Relaxed structures: amorphous As18Se82

A learned potential made each cell by melting and quenching, and set its density. DFT then relaxed only the atoms.

A cell of the glass (As14Se65), relaxed in r2SCAN-D3:
79
Lattice="13.5294 0 0 0 13.5294 0 0 0 13.5294" pbc="T T T"
As 0.633 3.14 0.092
Se 3.561 5.776 0.259
Se 7.038 12.95 0.453
Se 1.271 5.418 0.585
Se 10.513 2.883 0.68
Se 4.457 2.471 1.234
Se 6.964 7.151 1.473
Se 12.451 3.562 1.82
Se 10.181 10.23 1.89
Se 6.262 4.994 2.096
Se 12.717 7.703 2.138
Se 1.255 8.811 2.196
Se 13.05 13.116 2.319
Se 5.591 8.771 2.528
Se 4.821 0.632 2.67
Se 11.168 0.602 3.191
As 8.585 11.482 3.23
Se 9.824 6.906 3.288
As 11.224 8.871 3.603
Se 2.768 0.604 3.778
Se 8.192 2.389 3.834
As 2.359 11.741 3.758
Se 1.62 4.168 4.067
As 3.1 6.059 4.141
As 7.259 4.586 4.27
Se 11.092 5.362 4.517
Se 10.161 12.593 4.676
Se 6.131 8.956 4.773
Se 8.318 9.888 4.997
Se 0.384 11.963 5.109
As 5.31 3.503 5.323
Se 1.757 7.663 5.298
Se 3.638 11.154 5.735
Se 12.689 2.854 5.812
Se 6.488 13.35 5.856
As 8.157 1.568 6.117
Se 4.324 5.543 6.162
As 1.164 4.106 6.417
As 9.738 5.592 6.535
Se 0.273 6.383 6.682
Se 10.474 7.823 6.995
Se 2.547 0.945 7.08
As 1.894 12.132 7.053
Se 6.742 3.191 7.225
As 7.712 12.112 7.524
Se 11.667 2.729 7.93
Se 11.681 10.619 7.881
Se 6.996 6.981 8.089
Se 11.312 12.959 8.09
Se 11.294 5.018 8.302
Se 6.118 10.464 8.268
Se 8.606 8.59 8.363
Se 1.611 9.143 8.501
Se 1.131 1.297 8.936
Se 4.321 11.77 9.196
Se 7.574 0.261 9.288
As 13.384 10.418 9.575
Se 6.86 5.643 10.104
Se 3.211 9.891 10.056
Se 4.544 5.592 10.17
Se 11.141 13.303 10.382
Se 12.647 8.354 10.542
As 8.884 12.426 10.784
Se 2.206 0.532 10.853
Se 3.383 2.604 11.162
Se 12.792 3.459 11.613
Se 3.792 7.068 11.85
Se 9.208 8.117 11.991
Se 11.769 5.473 12.09
Se 5.533 12.396 12.28
Se 11.38 9.009 12.378
Se 5.708 9.999 12.411
Se 5.178 2.128 12.511
Se 8.831 0.342 12.688
Se 7.888 9.654 13.235
Se 9.729 4.85 13.262
Se 1.356 11.914 13.36
Se 1.445 9.565 13.483
Se 12.669 12.59 13.502

A cell of the glass (As14Se64), relaxed in r2SCAN-D3:
78
Lattice="13.4701 0 0 0 13.4701 0 0 0 13.4701" pbc="T T T"
Se 13.28 4.698 0.02
Se 10.342 11.199 0.061
Se 12.487 1.476 0.455
Se 6.076 4.695 0.614
Se 8.686 1.867 0.777
As 5.357 8.852 0.77
Se 13.085 8.89 0.814
Se 3.054 8.298 1.091
Se 1.995 12.092 1.255
Se 11.161 9.816 1.81
Se 5.796 11.015 1.755
Se 1.002 5.477 1.896
Se 12.389 13.077 1.926
Se 9.502 3.624 1.991
Se 2.858 4.057 2.106
Se 1.842 1.964 2.468
Se 5.976 7.401 2.609
Se 8.226 8.058 2.585
Se 10.306 13.253 3.039
Se 11.514 3.005 3.246
Se 12.008 5.228 3.702
Se 6.342 2.707 3.919
Se 8.245 9.896 4.028
Se 4.095 13.196 4.086
As 1.184 10.133 4.393
As 3.064 7.387 4.523
Se 2.289 1.13 4.608
Se 0.677 7.808 4.72
Se 3.555 9.739 4.762
Se 10.103 5.819 5.036
Se 6.009 0.689 5.07
Se 5.128 4.336 5.155
Se 11.174 12.993 5.275
As 9.483 2.433 6.059
Se 8.45 9.006 6.18
As 7.169 5.118 6.299
As 10.841 8.787 6.294
As 13.163 2.243 6.415
Se 9.256 0.007 6.5
Se 0.315 10.964 6.462
Se 3.498 6.544 6.766
Se 11.089 6.48 7.044
Se 1.205 3.993 7.221
As 5.295 7.998 7.466
Se 11.223 2.987 7.608
Se 7.798 3.195 7.592
Se 0.586 0.686 8.047
Se 4.158 2.273 7.97
As 1.247 9.41 8.028
Se 6.592 11.38 8.257
Se 6.556 6.174 8.375
Se 10.957 9.832 8.468
Se 3.286 12.029 8.739
As 1.951 2.486 8.964
Se 7.243 0.031 9.098
Se 12.732 8.51 9.186
Se 4.587 8.562 9.702
Se 5.431 1.337 9.789
Se 1.441 11.035 9.763
As 5.014 10.91 10.001
Se 1.951 5.678 10.414
Se 10.064 6.183 10.391
Se 11.894 4.723 10.564
Se 10.161 0.407 11.215
As 3.94 3.094 11.633
As 13.394 6.259 11.66
Se 12.494 0.652 11.764
Se 2.219 1.329 11.951
Se 9.214 2.362 11.957
Se 3.354 5.357 12.271
Se 6.902 6.051 12.348
Se 2.364 9.14 12.447
Se 9.195 6.553 12.556
Se 8.392 10.31 12.577
Se 3.281 12.942 12.949
As 0.688 10.735 13.15
Se 6.754 11.834 13.227
Se 5.505 2.513 13.352

A cell of the glass (As14Se64), relaxed in r2SCAN-D3:
78
Lattice="13.4701 0 0 0 13.4701 0 0 0 13.4701" pbc="T T T"
Se 12.061 4.546 0.058
Se 1.279 2.036 0.296
As 11.579 11.084 0.298
As 8.154 10.462 0.573
As 4.727 13.327 0.643
Se 5.063 8.76 0.94
Se 0.869 7.281 1.128
Se 12.949 1.156 1.527
Se 12.092 8.019 1.538
Se 13.329 12.285 1.488
Se 3.176 2.506 1.599
Se 7.306 8.419 1.56
As 11.013 5.889 1.744
As 8.509 0.875 1.78
Se 3.062 4.847 1.935
Se 9.991 10.621 2.122
Se 5.869 11.953 2.37
Se 9.101 3.004 2.706
Se 6.56 0.566 3.233
Se 12.553 5.015 3.459
Se 2.545 13.325 3.525
Se 2.876 11.072 3.86
Se 0.69 10.065 4.096
As 10.885 2.201 4.206
Se 3.274 5.112 4.241
Se 5.523 5.736 4.465
Se 9.945 0.027 4.696
Se 11.987 12.358 4.746
Se 1.467 8.023 4.811
Se 11.737 6.529 5.049
As 9.6 5.449 5.154
Se 8.382 8.376 5.187
Se 0.788 2.219 5.417
Se 6.648 3.91 5.424
Se 2.939 1.042 5.526
Se 6.24 9.232 5.729
Se 6.882 11.452 5.898
Se 10.215 3.37 6.23
Se 0.751 4.025 6.765
Se 8.946 6.905 6.957
Se 12.034 11.901 7.136
Se 1.152 7.883 7.199
Se 0.821 11.606 7.613
As 6.015 4.557 7.659
Se 4.368 2.794 7.81
Se 2.977 6.586 7.787
As 8.47 1.513 8.039
Se 7.949 11.596 8.03
As 1.389 0.272 8.574
As 12.03 2.535 8.782
Se 7.767 3.606 9.009
Se 4.569 7.756 9.097
Se 6.938 13.409 9.087
Se 11.46 4.902 9.161
Se 3.667 13.189 9.169
Se 11.446 8.742 9.275
Se 2.983 3.593 9.524
Se 10.101 1.435 9.806
Se 13.447 5.795 10.096
Se 11.786 10.9 10.099
Se 0.24 0.085 10.684
Se 3.804 11.391 10.663
Se 13.258 2.377 10.864
As 9.587 11.472 10.963
Se 1.103 8.76 11.112
As 3.958 6.83 11.283
As 12.427 7.665 11.253
Se 4.05 3.315 11.585
Se 5.599 5.104 11.671
Se 10.088 4.409 12.147
Se 5.183 8.759 12.065
Se 9.234 9.381 12.122
Se 6.428 0.103 12.442
Se 10.456 12.913 12.712
Se 3.098 12.141 12.794
Se 8.778 6.058 12.897
Se 7.447 2.005 13.373
Se 1.545 9.16 13.446

A cell of the glass (As14Se64), relaxed in r2SCAN-D3:
78
Lattice="13.4701 0 0 0 13.4701 0 0 0 13.4701" pbc="T T T"
Se 6.137 8.306 0.429
Se 2.384 0.256 0.939
Se 12.545 9.552 0.91
Se 9.44 1.197 1.165
Se 7.189 1.849 1.252
As 10.981 3.089 1.258
Se 9.339 4.924 1.388
Se 9.14 10.923 1.587
Se 10.353 8.954 1.684
Se 1.438 3.538 2.181
Se 7.198 7.562 2.39
Se 3.908 5.801 2.807
As 2.868 12.283 2.798
Se 0.27 5.474 2.972
Se 5.185 12.927 3.12
Se 3.443 3.595 3.453
As 13.371 0.515 3.644
Se 1.494 8.597 3.592
As 5.496 8.503 3.823
Se 12.497 11.739 4.092
Se 7.594 3.686 4.317
As 2.076 6.412 4.331
Se 2.124 0.376 4.491
Se 6.959 10.097 4.847
Se 9.406 0.358 4.905
Se 10.094 8.626 5.047
Se 11.831 7.124 5.23
Se 5.496 11.897 5.215
Se 7.454 1.593 5.323
Se 12.488 1.999 5.374
As 2.132 10.162 5.365
Se 10.788 4.934 5.487
Se 5.112 6.801 5.576
As 8.482 5.522 5.738
Se 0.87 3.325 5.865
Se 13.384 10.85 6.06
Se 4.371 2.465 6.919
Se 10.224 13.28 7.105
Se 9.433 8.293 7.345
Se 2.419 8.856 7.344
Se 5.83 7.593 7.639
Se 7.759 4.553 7.848
As 4.64 9.666 7.948
Se 8.308 10.242 7.954
Se 10.191 1.831 8.22
As 1.134 2.783 8.194
Se 3.286 3.983 8.321
Se 4.789 0.638 8.372
Se 7.032 0.029 8.512
Se 0.873 6.349 8.604
Se 13.219 12.682 8.809
Se 13.095 4.385 9.135
Se 12.841 8.088 9.101
Se 9.602 5.066 9.277
Se 1.863 11.649 9.444
Se 8.413 1.369 9.828
Se 9.536 10.915 9.834
Se 4.471 9.294 10.349
Se 12.785 0.447 10.753
Se 6.618 6.332 10.797
Se 2.684 13.124 11.047
Se 11.804 7.496 11.093
Se 5.957 10.875 11.22
As 8.334 4.737 11.344
Se 5.246 2.832 11.546
As 8.137 9.785 11.48
Se 1.661 2.786 11.93
Se 11.555 3.176 12.42
Se 3.453 5.925 12.402
Se 12.773 12.334 12.453
Se 6.067 1.047 12.818
Se 0.07 4.36 12.792
Se 8.995 11.6 12.797
Se 9.562 6.162 12.919
As 1.699 11.965 12.893
As 5.778 6.067 13.027
Se 13.084 7.688 13.096
As 3.561 3.63 13.161

A cell of the glass (As14Se64), relaxed in r2SCAN-D3:
78
Lattice="13.4701 0 0 0 13.4701 0 0 0 13.4701" pbc="T T T"
Se 8.399 13.234 0.05
Se 7.303 4.187 0.249
Se 12.017 0.769 0.459
Se 1.213 10.616 0.747
As 13.46 7.286 0.916
As 9.533 3.587 1.117
Se 0.949 5.046 1.255
Se 1.994 8.497 1.545
Se 9.212 11.559 1.466
Se 3.162 5.502 1.629
Se 4.739 11.768 1.568
Se 5.628 8.062 1.756
Se 4.259 1.856 2.469
Se 11.99 7.191 2.843
As 10.371 13.219 2.793
Se 3.458 13.167 2.934
As 7.36 9.002 3.136
Se 6.45 1.8 3.284
Se 9.226 4.434 3.373
Se 12.258 11.909 3.503
Se 0.7 2.137 3.626
Se 7.005 5.231 3.592
Se 12.203 3.261 4.102
As 13.019 5.59 4.323
Se 6.44 10.69 4.647
Se 2.561 10.328 4.654
Se 7.207 7.218 4.784
Se 1.473 8.196 4.843
Se 10.306 9.495 4.998
Se 9.324 13.077 4.972
Se 2.241 2.847 5.363
Se 6.593 2.613 5.511
As 11.151 11.638 5.639
As 4.641 9.489 5.653
Se 11.31 6.135 5.939
Se 1.392 12.898 6.605
Se 6.532 0.749 6.903
Se 1.428 7.474 7.056
Se 9.375 8.837 7.082
Se 11.293 0.83 7.26
Se 1.067 2.922 7.341
Se 9.958 2.772 7.378
Se 7.876 5.292 7.551
Se 4.481 5.438 7.635
As 2.132 10.825 7.575
Se 4.564 10.941 7.606
As 11.49 4.572 7.815
Se 8.317 10.704 7.986
Se 12.993 8.577 8.113
Se 4.518 1.18 8.168
Se 4.812 7.732 8.271
As 1.304 0.773 8.561
Se 9.756 5.869 8.884
As 6.185 4.834 9.244
Se 12.453 0.542 9.261
Se 9.899 11.256 9.657
Se 1.748 11.245 9.957
Se 5.176 0.063 10.107
Se 8.168 1.965 10.052
Se 1.975 4.928 10.099
Se 0.365 9.235 10.147
Se 6.081 7.036 10.23
Se 0.278 3.664 11.044
Se 6.199 1.693 11.435
Se 9.915 2.311 11.542
Se 2.46 6.705 11.604
Se 10.633 8.088 11.589
Se 9.33 10.127 11.588
Se 7.971 5.352 11.8
Se 4.279 9.805 12.09
As 10.425 0.051 12.219
Se 0.396 0.25 12.466
Se 1.582 2.213 12.462
Se 4.177 5.827 12.876
As 9.289 6.909 13.173
As 3.167 11.651 13.215
Se 6.216 9.333 13.297
Se 10.935 5.171 13.408

A cell of the glass (As14Se64), relaxed in r2SCAN-D3:
78
Lattice="13.4701 0 0 0 13.4701 0 0 0 13.4701" pbc="T T T"
Se 13.026 8.717 0.098
As 5.244 4.867 0.234
Se 9.514 5.741 0.154
Se 11.007 11.662 0.63
Se 8.843 12.61 0.616
Se 1.902 8.647 0.7
Se 2.498 10.86 1.025
Se 12.45 13.354 1.318
Se 7.871 5.902 1.931
Se 4.123 5.484 2.32
Se 7.953 9.666 2.272
Se 3.019 3.484 2.61
Se 6.531 2.14 2.655
Se 9.76 2.306 2.817
As 11.671 3.767 2.842
Se 8.935 7.639 3.06
As 0.127 7.789 3.584
Se 13.296 10.513 3.63
Se 10.912 10.405 3.749
Se 4.512 2.096 3.846
Se 6.379 10.399 3.826
Se 13.302 2.359 3.977
Se 2.721 10.05 4.067
As 8.007 3.372 4.173
Se 10.872 5.305 4.566
Se 2.182 7.926 4.719
Se 7.307 12.254 4.968
Se 12.093 0.617 5.089
Se 0.229 12.449 5.178
Se 12.844 6.333 5.324
Se 10.558 9.569 5.923
Se 3.924 13.056 5.889
Se 7.736 1.775 5.972
Se 5.047 4.375 6.277
Se 2.354 1.211 6.441
Se 2.784 4.984 6.536
Se 7.026 7.577 6.543
Se 5.144 9.034 6.641
As 10.2 11.806 6.753
Se 3.048 11.207 7.075
Se 7.846 11.741 7.223
Se 9.555 2.584 7.293
Se 6.376 5.651 7.711
Se 12.077 4.44 8.271
Se 3.453 1.916 8.466
Se 10.846 7.332 8.469
Se 1.651 8.301 8.455
As 13.24 11.271 8.466
Se 0.296 2.93 8.839
As 2.465 4.069 8.782
As 5.323 9.334 9.014
Se 4.19 11.438 9.128
Se 10.897 11.637 9.053
Se 8.89 8.36 9.239
As 8.563 1.987 9.442
Se 0.815 13.063 9.702
Se 3.52 7.842 9.763
Se 0.166 9.421 9.948
As 11.315 5.669 10.226
Se 8.161 4.17 10.374
Se 10.573 1.282 10.662
Se 5.017 0.963 10.983
Se 0.11 6.079 11.01
Se 6.604 7.111 11.269
Se 9.673 9.206 11.359
As 8.095 12.24 11.82
As 0.548 12.068 11.851
Se 11.025 3.047 12.157
Se 6.269 10.691 12.202
Se 6.957 0.843 12.346
Se 2.874 11.701 12.323
Se 3.423 4.005 12.372
Se 3.481 1.663 12.594
As 8.766 3.647 12.701
As 7.704 8.728 12.659
Se 13.435 0.731 12.837
Se 4.821 7.049 12.848
Se 12.974 6.428 13.244
